Relaxed structures: I4mm BaSrTi2O6(100) [perovskite (110)] on F-43m GaAs(110)

1 cell of BaSrTi2O6(100) on 2 of GaAs(110), with [010] along [001]; the film is strained by +1.3% and +0.8% in the plane and +0.1% along its normal. The learned potential PET-MAD placed the film on the substrate, for up to three pairs of terminations. DFT then relaxed up to 6 Å on each side of the interface, with the rest of the substrate held and the rest of the film rigid, and the same atoms of each slab alone.

The interface (24 As, 7 Ba, 24 Ga, 42 O, 7 Sr and 14 Ti atoms), relaxed in r2SCAN+rVV10:
118
Lattice="0 5.6497 0 -7.9899 0 0 0 0 56" pbc="T T F"
As -4.003 1.229 6.555
As -0.008 1.229 6.555
Ga -6 2.421 7.224
Ga -2.005 2.421 7.224
Ga -3.996 0.015 8.709
Ga -0.001 0.015 8.709
As -5.995 4.246 8.809
As -2 4.246 8.809
As -3.996 1.387 10.775
As -0.001 1.387 10.775
Ga -5.992 2.811 10.806
Ga -1.998 2.811 10.806
Ga -3.995 0 12.788
Ga 0 0 12.788
As -5.992 4.237 12.788
As -1.998 4.237 12.788
As -3.995 1.412 14.786
As 0 1.412 14.786
Ga -5.992 2.825 14.786
Ga -1.998 2.825 14.786
Ga -3.995 0 16.783
Ga 0 0 16.783
As -5.992 4.237 16.783
As -1.998 4.237 16.783
As -3.995 1.412 18.78
As 0 1.412 18.78
Ga -5.992 2.825 18.78
Ga -1.998 2.825 18.78
Ga -3.995 0 20.778
Ga 0 0 20.778
As -5.992 4.237 20.778
As -1.998 4.237 20.778
As -3.995 1.412 22.775
As 0 1.412 22.775
Ga -5.992 2.825 22.775
Ga -1.998 2.825 22.775
As -5.992 4.231 24.764
As -1.997 4.235 24.772
Ga -7.989 5.645 24.778
Ga -3.995 5.645 24.777
As -3.989 1.427 26.763
As -0.009 1.425 26.767
Ga -5.995 2.841 26.783
Ga -1.998 2.846 26.79
Ga -3.967 5.525 28.64
Ga -0.026 5.531 28.652
As -5.997 4.16 28.801
As -1.998 4.074 28.878
O -7.962 0.8 30.386
O -3.906 0.804 30.367
Ba -5.871 2.277 31.41
Sr -1.867 2.213 31.473
O -1.948 5.204 31.822
Ti -7.799 5.273 31.801
Ti -3.79 5.283 31.784
O -5.95 5.073 31.885
O -3.839 3.534 32.802
O -0.034 3.534 32.801
O -7.871 0.832 33.139
O -3.961 0.828 33.135
O -1.953 2.341 34.449
O -5.948 2.402 34.35
Ti -7.803 2.465 34.369
Ti -3.806 2.462 34.367
Ba -1.871 5.215 34.459
Sr -5.845 5.283 34.477
O -7.897 3.806 35.706
O -3.941 3.811 35.694
O -7.902 0.986 35.827
O -3.938 0.967 35.822
Ba -5.863 2.441 37.18
Sr -1.844 2.467 37.184
O -5.942 5.202 37.173
O -1.948 5.178 37.175
Ti -7.813 5.325 37.182
Ti -3.819 5.324 37.182
O -3.923 0.947 38.559
O -7.916 0.956 38.551
O -7.92 3.773 38.578
O -3.921 3.781 38.586
O -5.943 2.353 39.965
O -1.947 2.377 39.964
Ti -7.814 2.5 39.973
Ti -3.818 2.501 39.972
Sr -5.839 5.292 39.975
Ba -1.868 5.266 39.971
O -7.918 3.772 41.35
O -3.921 3.781 41.342
O -3.925 0.948 41.369
O -7.916 0.956 41.377
Ba -5.863 2.441 42.762
Sr -1.844 2.467 42.766
O -5.942 5.202 42.755
O -1.948 5.178 42.756
Ti -7.813 5.325 42.763
Ti -3.819 5.324 42.764
O -3.923 0.947 44.141
O -7.916 0.956 44.133
O -7.92 3.773 44.16
O -3.921 3.781 44.167
O -5.944 2.35 45.548
Ti -7.792 2.402 45.55
Sr -5.828 5.242 45.525
Ba -1.866 5.26 45.513
O -1.946 2.413 45.551
Ti -3.824 2.506 45.568
O -3.944 0.889 46.767
O -7.82 3.944 46.777
O -3.932 3.655 47.046
O -7.953 1.192 47.11
Ti -7.862 5.006 48.247
Sr -1.873 2.481 48.269
O -1.937 5.188 48.263
O -5.901 5.271 48.346
Ti -3.838 5.545 48.266
Ba -5.899 2.42 48.498
O -3.768 1.216 49.408
O -7.98 3.725 49.43

The strained slab of I4mm BaSrTi2O6(100) [perovskite (110)] alone (7 Ba, 42 O, 7 Sr and 14 Ti atoms), relaxed in r2SCAN+rVV10:
70
Lattice="0 5.6497 0 -7.9899 0 0 0 0 32" pbc="T T F"
O -3.765 1.155 6.559
O -0.04 1.155 6.561
Ba -5.89 2.437 7.44
O -1.909 5.019 7.63
O -5.907 5.16 7.569
Sr -1.894 2.444 7.72
Ti -7.909 5.482 7.681
Ti -3.868 5.482 7.68
O -7.898 3.618 8.903
O -3.918 3.619 8.901
O -7.87 0.843 9.174
O -3.941 0.841 9.173
O -5.926 2.359 10.396
O -1.945 2.378 10.402
Ti -7.806 2.501 10.395
Ti -3.85 2.505 10.398
Ba -1.883 5.232 10.447
Sr -5.864 5.284 10.437
O -3.938 3.817 11.743
O -7.901 3.804 11.754
O -7.923 0.982 11.86
O -3.918 0.975 11.854
Ba -5.866 2.449 13.2
Sr -1.847 2.475 13.205
O -5.944 5.21 13.194
O -1.951 5.186 13.195
Ti -7.816 5.333 13.202
Ti -3.821 5.332 13.202
O -7.918 0.963 14.572
O -3.926 0.955 14.579
O -7.923 3.78 14.599
O -3.923 3.788 14.606
O -5.946 2.361 15.986
O -1.95 2.385 15.985
Ti -7.816 2.507 15.993
Ti -3.821 2.508 15.993
Sr -5.842 5.3 15.996
Ba -1.871 5.274 15.992
O -7.918 0.964 17.397
O -3.928 0.956 17.39
O -7.921 3.78 17.37
O -3.923 3.788 17.363
Ba -5.866 2.449 18.782
Sr -1.847 2.475 18.787
O -5.944 5.21 18.776
O -1.951 5.186 18.777
Ti -7.816 5.333 18.784
Ti -3.821 5.332 18.784
O -7.918 0.963 20.153
O -3.926 0.955 20.161
O -7.923 3.78 20.18
O -3.923 3.788 20.188
Sr -5.831 5.25 21.546
Ba -1.869 5.267 21.534
Ti -7.795 2.41 21.57
O -5.947 2.357 21.569
O -1.949 2.42 21.572
Ti -3.827 2.513 21.589
O -3.947 0.897 22.788
O -7.823 3.951 22.798
O -7.956 1.2 23.13
O -3.935 3.662 23.067
Sr -1.876 2.489 24.29
Ti -7.865 5.013 24.268
O -1.94 5.195 24.284
Ti -3.841 5.553 24.287
O -5.904 5.279 24.367
Ba -5.901 2.427 24.519
O -3.77 1.223 25.428
O -7.983 3.732 25.451
